Relaxed crystal structures

Cd2Si2As3P (C2), relaxed in r2SCAN+D4:
{"group": "C2", "cell": {"a": 12.194, "b": 5.859, "c": 5.822, "beta": 117.97}, "sites": [["Cd", "4c", 0.121, 0, 0.8621], ["Si", "4c", 0.123, 0.5126, 0.378], ["As", "2a", 0, 0.2997, 0], ["As", "4c", 0.2494, 0.7607, 0.2883], ["P", "2b", 0, 0.7111, 0.5]]}

Zn2Si2As3P (C2), relaxed in r2SCAN+D4:
{"group": "C2", "cell": {"a": 12.068, "b": 5.537, "c": 5.516, "beta": 116.84}, "sites": [["Zn", "4c", 0.1211, 0, 0.862], ["Si", "4c", 0.1232, 0.5139, 0.3785], ["As", "2a", 0, 0.2722, 0], ["As", "4c", 0.2499, 0.76, 0.2608], ["P", "2b", 0, 0.7403, 0.5]]}

CdSiAsP (I212121), relaxed in r2SCAN+D4:
{"group": "I2_12_12_1", "cell": {"a": 5.745, "b": 5.825, "c": 10.661}, "sites": [["Cd", "4c", 0, 0.25, 0.117], ["Si", "4c", 0, 0.25, 0.6209], ["As", "4a", 0.2879, 0, 0.25], ["P", "4b", 0.25, 0.5482, 0]]}

CdSiAsP (Cc), relaxed in r2SCAN+D4:
{"group": "Cc", "cell": {"a": 8.188, "b": 8.184, "c": 6.758, "beta": 128.07}, "sites": [["Cd", "4a", 0.993, 0.8834, 0], ["Si", "4a", 0.5058, 0.87, 0], ["As", "4a", 0.3981, 0.8941, 0.2507], ["P", "4a", 0.3542, 0.351, 0.2489]]}
